Relaxed crystal structures

(S2)(AsCl3) (P-1), relaxed in rev-vdW-DF2:
{"group": "P-1", "cell": {"a": 6.548, "b": 6.397, "c": 10.293, "alpha": 95.79, "beta": 102.38, "gamma": 121.11}, "sites": [["As", "2i", 0.359, 0.6898, 0.5563], ["Cl", "2i", 0.4276, 1.0493, 0.67], ["Cl", "2i", 0.1507, 0.443, 0.6828], ["Cl", "2i", 0.7366, 0.7636, 0.6544], ["S", "2i", 0.2701, 0.1593, -0.0203], ["S", "2i", 0.8979, 0.1788, 0.003]]}

As3Cl7 (P-1), relaxed in rev-vdW-DF2:
{"group": "P-1", "cell": {"a": 6.528, "b": 6.538, "c": 16.658, "alpha": 84.63, "beta": 94.73, "gamma": 118.53}, "sites": [["As", "2i", 0.9029, 0.8021, 0.0094], ["As", "2i", 0.6382, 0.3517, 0.3403], ["As", "2i", 0.967, 0.0282, 0.2809], ["Cl", "2i", 0.2282, 0.7745, 0.0364], ["Cl", "2i", 0.6298, 0.6345, 0.4035], ["Cl", "2i", 0.3587, 0.0477, 0.4084], ["Cl", "2i", 0.9449, 0.3469, 0.4096], ["Cl", "2i", 0.9919, 0.744, 0.224], ["Cl", "2i", 0.2451, 0.3336, 0.2122], ["Cl", "2i", 0.661, 0.0202, 0.2077]]}

As2Cl5 (P-1), relaxed in rev-vdW-DF2:
{"group": "P-1", "cell": {"a": 6.561, "b": 6.54, "c": 22.896, "alpha": 94.5, "beta": 85.36, "gamma": 119.06}, "sites": [["As", "2i", 0.9003, 0.8039, 0.0066], ["As", "2i", 0.5391, 0.4375, 0.247], ["As", "2i", 0.8846, 0.0988, 0.2042], ["As", "2i", 0.1716, 0.828, 0.4791], ["Cl", "2i", 0.218, 0.7877, 0.0264], ["Cl", "2i", 0.5157, 0.7406, 0.2931], ["Cl", "2i", 0.2402, 0.1521, 0.2963], ["Cl", "2i", 0.8264, 0.4554, 0.2974], ["Cl", "2i", 0.9226, 0.7967, 0.1624], ["Cl", "2i", 0.1827, 0.3858, 0.1546], ["Cl", "2i", 0.5993, 0.0679, 0.151], ["Cl", "2i", 0.1935, 0.5268, 0.4308], ["Cl", "2i", 0.469, 0.1175, 0.4302], ["Cl", "2i", 0.8806, 0.8115, 0.4301]]}

(As2F2)(AsCl3)6 (P-1), relaxed in rev-vdW-DF2:
{"group": "P-1", "cell": {"a": 6.593, "b": 6.553, "c": 22.767, "alpha": 100.25, "beta": 85.81, "gamma": 120.72}, "sites": [["As", "2i", 1.0962, 0.8924, -0.0083], ["As", "2i", 0.4899, 0.3378, 0.2415], ["As", "2i", 0.8163, -0.0217, 0.1985], ["As", "2i", 0.1654, 0.8209, 0.4782], ["F", "2i", 0.3396, 1.1005, 0.0422], ["Cl", "2i", 0.4856, 0.6612, 0.2924], ["Cl", "2i", 0.1982, 0.0614, 0.2895], ["Cl", "2i", 0.7918, 0.3782, 0.2918], ["Cl", "2i", 0.8368, 0.6657, 0.1466], ["Cl", "2i", 0.1094, 0.2748, 0.155], ["Cl", "2i", 0.5149, -0.0686, 0.147], ["Cl", "2i", 0.1686, 0.4948, 0.4283], ["Cl", "2i", 0.4559, 0.0942, 0.4289], ["Cl", "2i", 0.8599, 0.7774, 0.4288]]}

(P2Cl2)(AsCl3)4 (P-1), relaxed in rev-vdW-DF2:
{"group": "P-1", "cell": {"a": 6.642, "b": 6.5, "c": 16.302, "alpha": 88.71, "beta": 94, "gamma": 119.32}, "sites": [["P", "2i", 0.9198, 0.8196, 0.0045], ["As", "2i", 0.6321, 0.3197, 0.3371], ["As", "2i", 0.9609, -0.0113, 0.2781], ["Cl", "2i", 0.2228, 0.7973, 0.0195], ["Cl", "2i", 0.6344, 0.6186, 0.4035], ["Cl", "2i", 0.3567, 0.0243, 0.4053], ["Cl", "2i", 0.9385, 0.3285, 0.4076], ["Cl", "2i", 0.9744, 0.6925, 0.2154], ["Cl", "2i", 0.2374, 0.2913, 0.212], ["Cl", "2i", 0.6559, -0.0293, 0.204]]}

SbAs7Cl20 (P1), relaxed in rev-vdW-DF2:
{"group": "P1", "cell": {"a": 6.48, "b": 6.556, "c": 23.175, "alpha": 93.45, "beta": 84.69, "gamma": 118.88}, "sites": [["Sb", "1a", 0.864, 0.7701, 0.014], ["As", "1a", 0.099, 0.1862, 0.9876], ["Cl", "1a", 0.2193, 0.7617, 0.0329], ["Cl", "1a", 0.7825, 0.2159, 0.9683], ["As", "1a", 0.5574, 0.4685, 0.2501], ["As", "1a", 0.4451, 0.5318, 0.7509], ["As", "1a", 0.9049, 0.1328, 0.2068], ["As", "1a", 0.0987, 0.869, 0.7943], ["As", "1a", 0.1727, 0.8292, 0.4794], ["As", "1a", 0.8289, 0.172, 0.5216], ["Cl", "1a", 0.5274, 0.7654, 0.2951], ["Cl", "1a", 0.4753, 0.2346, 0.7059], ["Cl", "1a", 0.252, 0.1793, 0.2992], ["Cl", "1a", 0.7508, 0.8208, 0.7016], ["Cl", "1a", 0.844, 0.4821, 0.2998], ["Cl", "1a", 0.1587, 0.5181, 0.7011], ["Cl", "1a", 0.9521, 0.8359, 0.1669], ["Cl", "1a", 0.0535, 0.1657, 0.8343], ["Cl", "1a", 0.2088, 0.4203, 0.157], ["Cl", "1a", 0.7937, 0.5805, 0.8442], ["Cl", "1a", 0.6202, 0.1033, 0.1538], ["Cl", "1a", 0.3832, 0.8966, 0.847], ["Cl", "1a", 0.2002, 0.5342, 0.4318], ["Cl", "1a", 0.8021, 0.4672, 0.5693], ["Cl", "1a", 0.4757, 0.1225, 0.4307], ["Cl", "1a", 0.5258, 0.8789, 0.5703], ["Cl", "1a", 0.8812, 0.8172, 0.4317], ["Cl", "1a", 0.1204, 0.1835, 0.5693]]}

SbAs9Cl26 (P1), relaxed in rev-vdW-DF2:
{"group": "P1", "cell": {"a": 6.503, "b": 6.552, "c": 29.458, "alpha": 93.01, "beta": 92.36, "gamma": 119.19}, "sites": [["Sb", "1a", 0.8754, 0.7809, 0.0102], ["As", "1a", 0.0959, 0.1936, 0.9907], ["As", "1a", 0.6921, 0.52, 0.197], ["As", "1a", 0.3088, 0.483, 0.8037], ["As", "1a", 0.0147, 0.175, 0.1629], ["As", "1a", 0.9878, 0.8298, 0.8378], ["As", "1a", 0.4427, 0.94, 0.3772], ["As", "1a", 0.8744, 0.7085, 0.5905], ["As", "1a", 0.1237, 0.2919, 0.4102], ["As", "1a", 0.5553, 0.0602, 0.6235], ["Cl", "1a", 0.2413, 0.7805, 0.0265], ["Cl", "1a", 0.7681, 0.2148, 0.9742], ["Cl", "1a", 0.6914, 0.8297, 0.2326], ["Cl", "1a", 0.3103, 0.1733, 0.7682], ["Cl", "1a", 0.4157, 0.2424, 0.2356], ["Cl", "1a", 0.5854, 0.7603, 0.7651], ["Cl", "1a", 0.0082, 0.5466, 0.236], ["Cl", "1a", 0.9928, 0.4556, 0.7646], ["Cl", "1a", 0.0346, 0.8661, 0.1313], ["Cl", "1a", 0.9686, 0.1379, 0.8694], ["Cl", "1a", 0.2892, 0.4508, 0.1238], ["Cl", "1a", 0.7119, 0.5529, 0.8769], ["Cl", "1a", 0.6987, 0.1319, 0.1213], ["Cl", "1a", 0.3031, 0.8712, 0.8794], ["Cl", "1a", 0.4401, 0.632, 0.3396], ["Cl", "1a", 0.8721, 0.4, 0.5531], ["Cl", "1a", 0.1264, 0.6005, 0.4476], ["Cl", "1a", 0.558, 0.3685, 0.661], ["Cl", "1a", 0.7172, 0.222, 0.339], ["Cl", "1a", 0.149, 0.9904, 0.5523], ["Cl", "1a", 0.8489, 0.01, 0.4484], ["Cl", "1a", 0.2808, 0.7785, 0.6617], ["Cl", "1a", 0.1232, 0.9151, 0.3395], ["Cl", "1a", 0.5551, 0.6829, 0.5527], ["Cl", "1a", 0.4429, 0.317, 0.448], ["Cl", "1a", 0.8749, 0.0852, 0.6611]]}

SbAs9Cl26 (P1), relaxed in rev-vdW-DF2:
{"group": "P1", "cell": {"a": 9.409, "b": 26.545, "c": 4.079, "alpha": 90.12, "beta": 89.94, "gamma": 90.12}, "sites": [["Sb", "1a", 0.7932, 0.9511, 0.8485], ["As", "1a", 0.7078, 0.8891, 0.3484], ["As", "1a", 0.2987, 0.1128, 0.6063], ["As", "1a", 0.7947, 0.0859, 0.6113], ["As", "1a", 0.197, 0.3005, 0.1101], ["As", "1a", 0.696, 0.3327, 0.1172], ["As", "1a", 0.302, 0.5489, 0.6122], ["As", "1a", 0.8025, 0.5169, 0.6185], ["As", "1a", 0.2003, 0.736, 0.1158], ["As", "1a", 0.7016, 0.7637, 0.1217], ["Cl", "1a", 0.0349, 0.9237, 0.8744], ["Cl", "1a", 0.4883, 0.9207, 0.3786], ["Cl", "1a", 0.2956, 0.0406, 0.8788], ["Cl", "1a", 0.1253, 0.1526, 0.8729], ["Cl", "1a", 0.4762, 0.1508, 0.867], ["Cl", "1a", 0.7982, 0.1575, 0.3339], ["Cl", "1a", 0.6155, 0.0495, 0.3422], ["Cl", "1a", 0.9724, 0.0476, 0.3461], ["Cl", "1a", 0.2005, 0.3722, 0.3897], ["Cl", "1a", 0.3665, 0.2596, 0.3796], ["Cl", "1a", 0.0148, 0.265, 0.3674], ["Cl", "1a", 0.6994, 0.2607, 0.8388], ["Cl", "1a", 0.8667, 0.3731, 0.8469], ["Cl", "1a", 0.5142, 0.3676, 0.8587], ["Cl", "1a", 0.2983, 0.4769, 0.889], ["Cl", "1a", 0.1324, 0.5895, 0.884], ["Cl", "1a", 0.4841, 0.584, 0.8706], ["Cl", "1a", 0.7993, 0.5886, 0.3407], ["Cl", "1a", 0.6322, 0.4761, 0.3478], ["Cl", "1a", 0.9846, 0.4817, 0.3598], ["Cl", "1a", 0.2027, 0.8081, 0.3917], ["Cl", "1a", 0.3731, 0.696, 0.381], ["Cl", "1a", 0.0223, 0.6981, 0.375], ["Cl", "1a", 0.7004, 0.6915, 0.8441], ["Cl", "1a", 0.8823, 0.7996, 0.854], ["Cl", "1a", 0.5242, 0.8007, 0.8523]]}

SbAs9Cl26 (P-1), relaxed in rev-vdW-DF2:
{"group": "P-1", "cell": {"a": 9.493, "b": 26.736, "c": 8.23, "alpha": 87.65, "beta": 89.99, "gamma": 89.83}, "sites": [["Sb", "2i", 0.2849, 0.0007, 0.1046], ["As", "2i", 0.1204, 0.9949, 0.34], ["Cl", "2i", 0.4736, -0.0188, 0.2953], ["Cl", "2i", 0.9145, 0.0072, 0.2074], ["As", "2i", 0.0521, 0.1929, 0.5396], ["As", "2i", 0.0551, 0.1996, 1.0388], ["As", "2i", 0.549, 0.1509, 0.5463], ["As", "2i", 0.5424, 0.1671, 1.0515], ["As", "2i", 0.9428, 0.3757, 0.2701], ["As", "2i", 0.9456, 0.3766, 0.768], ["As", "2i", 0.4446, 0.409, 0.2634], ["As", "2i", 0.4429, 0.4083, 0.7627], ["Cl", "2i", 0.0485, 0.126, 0.1708], ["Cl", "2i", 0.0508, 0.1221, 0.6893], ["Cl", "2i", 0.8835, 0.2368, 0.1734], ["Cl", "2i", 0.8803, 0.2322, 0.6667], ["Cl", "2i", 0.2351, 0.2315, 0.1721], ["Cl", "2i", 0.2314, 0.2291, 0.6598], ["Cl", "2i", 0.5535, 0.2259, 0.4185], ["Cl", "2i", 0.5454, 0.2352, 0.8906], ["Cl", "2i", 0.3721, 0.1179, 0.4109], ["Cl", "2i", 0.3733, 0.1257, 0.9271], ["Cl", "2i", 0.724, 0.1165, 0.4112], ["Cl", "2i", 0.7234, 0.1279, 0.9386], ["Cl", "2i", 0.9472, 0.4476, 0.3945], ["Cl", "2i", 0.9485, 0.4475, 0.8984], ["Cl", "2i", 0.1123, 0.3359, 0.4101], ["Cl", "2i", 0.1138, 0.3355, 0.9075], ["Cl", "2i", 0.7621, 0.3419, 0.4052], ["Cl", "2i", 0.7638, 0.3418, 0.8972], ["Cl", "2i", 0.453, 0.3369, 0.1399], ["Cl", "2i", 0.4501, 0.3373, 0.6327], ["Cl", "2i", 0.6127, 0.4494, 0.1238], ["Cl", "2i", 0.6112, 0.4498, 0.6268], ["Cl", "2i", 0.2626, 0.4419, 0.1276], ["Cl", "2i", 0.2614, 0.4425, 0.6294]]}
